Relaxed structures: F-43m CdTe(110) on I41/a HfGeO4(112)

3 cells of CdTe(110) on 2 of HfGeO4(112), with [001] along [11-1]; the film is strained by −1.0% and −4.2% in the plane and +3.1% along its normal. The learned potential PET-MAD placed the film on the substrate, for up to three pairs of terminations. DFT then relaxed up to 6 Å on each side of the interface, with the rest of the substrate held and the rest of the film rigid, and the same atoms of each slab alone.

The interface (30 Cd, 28 Ge, 28 Hf, 112 O and 30 Te atoms), relaxed in r2SCAN+rVV10:
228
Lattice="6.2493 0 0 0 13.7055 0 0 0 56" pbc="T T F"
O 2.695 5.784 6.565
O 2.695 12.637 6.565
O 4.712 3.279 6.834
O 4.712 10.131 6.834
O 2.474 1.771 7.008
O 2.474 8.624 7.008
O 5.192 0.227 7.19
O 5.192 7.08 7.19
O 0.428 4.764 7.545
O 0.428 11.617 7.545
Ge 4.273 1.759 7.556
Hf 4.267 5.142 7.61
Ge 4.273 8.611 7.556
Hf 4.267 11.995 7.61
Hf 1.325 6.735 7.677
Hf 1.325 13.588 7.677
Ge 1.375 3.243 7.757
Ge 1.375 10.096 7.757
O 0.533 1.866 8.417
O 0.533 8.719 8.417
O 2.748 3.931 8.581
O 2.748 10.784 8.581
O 3.033 6.616 8.836
O 3.033 13.468 8.836
O 4.401 2.028 9.353
O 4.401 8.881 9.353
O 4.696 4.81 9.713
O 0.507 6.568 9.699
O 4.696 11.662 9.713
O 0.507 13.42 9.699
O 0.866 3.599 10.332
O 0.866 10.452 10.332
Hf 6.183 1.688 10.493
Ge 6.217 5.102 10.54
Hf 6.183 8.541 10.493
Ge 6.217 11.954 10.54
Ge 3.097 0.02 10.565
Hf 3.118 3.423 10.554
Ge 3.097 6.873 10.565
Hf 3.118 10.276 10.554
O 2.163 1.508 10.737
O 2.163 8.361 10.737
O 4.657 0.341 11.326
O 2.57 5.347 11.286
O 4.657 7.194 11.326
O 2.57 12.199 11.286
O 4.883 3.101 11.66
O 4.883 9.954 11.66
O 0.089 5.466 12.271
O 0.089 12.319 12.271
O 0.308 1.386 12.606
O 0.308 8.239 12.606
O 2.402 3.226 12.651
O 2.402 10.079 12.651
O 2.761 0.2 13.198
O 2.761 7.053 13.198
Hf 4.984 0 13.398
Ge 1.86 1.713 13.398
Ge 4.984 3.426 13.398
Hf 1.86 5.139 13.398
Hf 4.984 6.853 13.398
Ge 1.86 8.566 13.398
Ge 4.984 10.279 13.398
Hf 1.86 11.992 13.398
O 4.083 4.939 13.598
O 4.083 11.792 13.598
O 4.442 1.913 14.144
O 4.442 8.766 14.144
O 0.287 3.753 14.189
O 0.287 10.606 14.189
O 0.506 6.526 14.524
O 0.506 13.379 14.524
O 1.967 2.04 15.136
O 1.967 8.893 15.136
O 2.187 4.813 15.471
O 4.281 6.652 15.516
O 2.187 11.665 15.471
O 4.281 13.505 15.516
O 4.639 3.627 16.063
O 4.639 10.479 16.063
Ge 0.614 0 16.263
Hf 3.738 1.713 16.263
Hf 0.614 3.426 16.263
Ge 3.738 5.139 16.263
Ge 0.614 6.853 16.263
Hf 3.738 8.566 16.263
Hf 0.614 10.279 16.263
Ge 3.738 11.992 16.263
O 5.962 1.513 16.463
O 5.962 8.366 16.463
O 0.071 5.34 17.01
O 0.071 12.193 17.01
O 2.165 0.327 17.055
O 2.165 7.18 17.055
O 2.385 3.099 17.39
O 2.385 9.952 17.39
O 3.846 5.466 18.002
O 3.846 12.319 18.002
O 4.065 1.386 18.337
O 4.065 8.239 18.337
O 6.16 3.226 18.382
O 6.16 10.079 18.382
O 0.269 0.2 18.929
O 0.269 7.053 18.929
Hf 2.492 0 19.128
Ge 5.617 1.713 19.128
Ge 2.492 3.426 19.128
Hf 5.617 5.139 19.128
Hf 2.492 6.853 19.128
Ge 5.617 8.566 19.128
Ge 2.492 10.279 19.128
Hf 5.617 11.992 19.128
O 1.591 4.939 19.328
O 1.591 11.792 19.328
O 1.949 1.913 19.875
O 4.044 3.753 19.92
O 1.949 8.766 19.875
O 4.044 10.606 19.92
O 4.263 6.526 20.255
O 4.263 13.379 20.255
O 5.708 8.908 20.847
O 5.738 2.03 20.882
O 5.93 4.792 21.214
O 1.787 6.633 21.248
O 5.95 11.675 21.187
O 1.8 13.52 21.243
O 2.16 3.634 21.832
O 2.174 10.484 21.781
Hf 1.213 8.572 21.94
Ge 1.264 11.985 21.941
Ge 4.41 0.032 21.982
Hf 4.378 3.439 22.049
Ge 1.225 5.132 22.002
Ge 4.306 6.852 21.991
Hf 4.4 10.28 21.989
Hf 1.276 1.72 22.052
O 3.502 1.53 22.217
O 3.457 8.385 22.165
O 5.948 0.338 22.807
O 3.799 5.378 22.844
O 5.853 7.174 22.754
O 3.87 12.236 22.765
O 6.162 9.968 23.11
O 6.131 3.113 23.196
O 1.291 5.441 23.726
O 1.369 12.284 23.663
O 1.537 8.089 23.89
O 1.69 1.302 24.13
O 3.807 10.085 24.093
O 3.652 3.227 24.311
O 4.082 0.151 24.839
Hf 6.179 6.914 24.838
Ge 2.887 8.748 24.776
Hf 3.102 11.994 24.789
Hf 0.09 0.011 24.856
Hf 2.964 5.25 24.933
O 3.848 7.238 24.89
Ge 0.005 10.222 24.886
Ge 6.196 3.462 24.969
Ge 3.179 1.692 25.087
O 5.272 5.004 25.192
O 5.435 11.77 25.236
O 1.764 10.225 25.379
O 5.792 1.889 25.658
O 1.522 3.825 25.746
O 5.811 8.741 25.681
O 1.494 6.547 26.028
O 1.651 12.964 25.96
Te 3.02 1.493 27.763
Cd 2.015 7.825 27.833
Te 3.529 10.275 27.775
Cd 1.699 4.011 27.98
Te 3.852 5.736 27.966
Cd 1.899 12.518 28.09
Cd 4.823 1.335 30.039
Te 0.424 8.17 30.152
Cd 4.904 10.337 30.18
Te 0.168 12.728 30.235
Te 0.255 3.539 30.275
Cd 5.093 5.924 30.413
Te 3.42 1.283 32.581
Cd 1.801 3.568 32.582
Te 3.42 5.852 32.581
Cd 1.801 8.136 32.582
Te 3.42 10.42 32.581
Cd 1.801 12.705 32.582
Cd 4.925 1.283 34.961
Te 0.295 3.568 34.961
Cd 4.925 5.852 34.961
Te 0.295 8.136 34.961
Cd 4.925 10.42 34.961
Te 0.295 12.704 34.961
Te 3.42 1.283 37.34
Cd 1.801 3.568 37.341
Te 3.42 5.852 37.34
Cd 1.801 8.136 37.341
Te 3.42 10.42 37.34
Cd 1.801 12.705 37.341
Cd 4.925 1.283 39.72
Te 0.295 3.568 39.72
Cd 4.925 5.852 39.72
Te 0.295 8.136 39.72
Cd 4.925 10.42 39.72
Te 0.295 12.704 39.72
Te 3.42 1.283 42.099
Cd 1.801 3.568 42.1
Te 3.42 5.852 42.099
Cd 1.801 8.136 42.1
Te 3.42 10.42 42.099
Cd 1.801 12.705 42.1
Cd 4.925 1.283 44.48
Te 0.295 3.568 44.479
Cd 4.925 5.852 44.48
Te 0.295 8.136 44.479
Cd 4.925 10.42 44.48
Te 0.295 12.704 44.479
Te 3.351 1.301 46.789
Te 3.351 5.869 46.789
Te 3.351 10.438 46.789
Cd 1.71 3.586 46.952
Cd 1.71 8.155 46.952
Cd 1.71 12.723 46.952
Cd 5.399 1.302 48.638
Cd 5.399 5.871 48.638
Cd 5.399 10.439 48.638
Te 0.468 3.586 49.465
Te 0.468 8.154 49.465
Te 0.468 12.723 49.465

The strained slab of F-43m CdTe(110) alone (30 Cd and 30 Te atoms), relaxed in r2SCAN+rVV10:
60
Lattice="6.2493 0 0 0 13.7055 0 0 0 35.84" pbc="T T F"
Te 3.611 1.386 6.984
Te 3.613 5.954 6.984
Te 3.611 10.523 6.986
Cd 2.296 3.671 7.813
Cd 2.296 8.24 7.814
Cd 2.296 12.808 7.813
Cd 4.854 1.387 9.496
Cd 4.855 5.955 9.496
Cd 4.855 10.523 9.497
Te 0.248 3.669 9.662
Te 0.248 8.238 9.662
Te 0.247 12.807 9.661
Te 3.445 1.368 11.972
Cd 1.826 3.652 11.973
Te 3.445 5.936 11.972
Cd 1.826 8.221 11.973
Te 3.445 10.505 11.972
Cd 1.826 12.789 11.973
Cd 4.95 1.368 14.352
Te 0.321 3.652 14.351
Cd 4.95 5.936 14.352
Te 0.321 8.221 14.351
Cd 4.95 10.505 14.352
Te 0.321 12.789 14.351
Te 3.445 1.368 16.731
Cd 1.826 3.652 16.732
Te 3.445 5.936 16.731
Cd 1.826 8.221 16.732
Te 3.445 10.505 16.731
Cd 1.826 12.789 16.732
Cd 4.95 1.368 19.111
Te 0.321 3.652 19.11
Cd 4.95 5.936 19.111
Te 0.321 8.221 19.11
Cd 4.95 10.505 19.111
Te 0.321 12.789 19.11
Te 3.445 1.368 21.49
Cd 1.826 3.652 21.491
Te 3.445 5.936 21.49
Cd 1.826 8.221 21.491
Te 3.445 10.505 21.49
Cd 1.826 12.789 21.491
Cd 4.95 1.368 23.87
Te 0.321 3.652 23.87
Cd 4.95 5.936 23.87
Te 0.321 8.221 23.87
Cd 4.95 10.505 23.87
Te 0.321 12.789 23.87
Te 3.376 1.385 26.179
Te 3.376 5.954 26.179
Te 3.376 10.522 26.179
Cd 1.735 3.671 26.343
Cd 1.735 8.239 26.343
Cd 1.735 12.808 26.343
Cd 5.424 1.387 28.029
Cd 5.424 5.955 28.029
Cd 5.424 10.524 28.029
Te 0.493 3.67 28.856
Te 0.493 8.239 28.856
Te 0.493 12.807 28.856
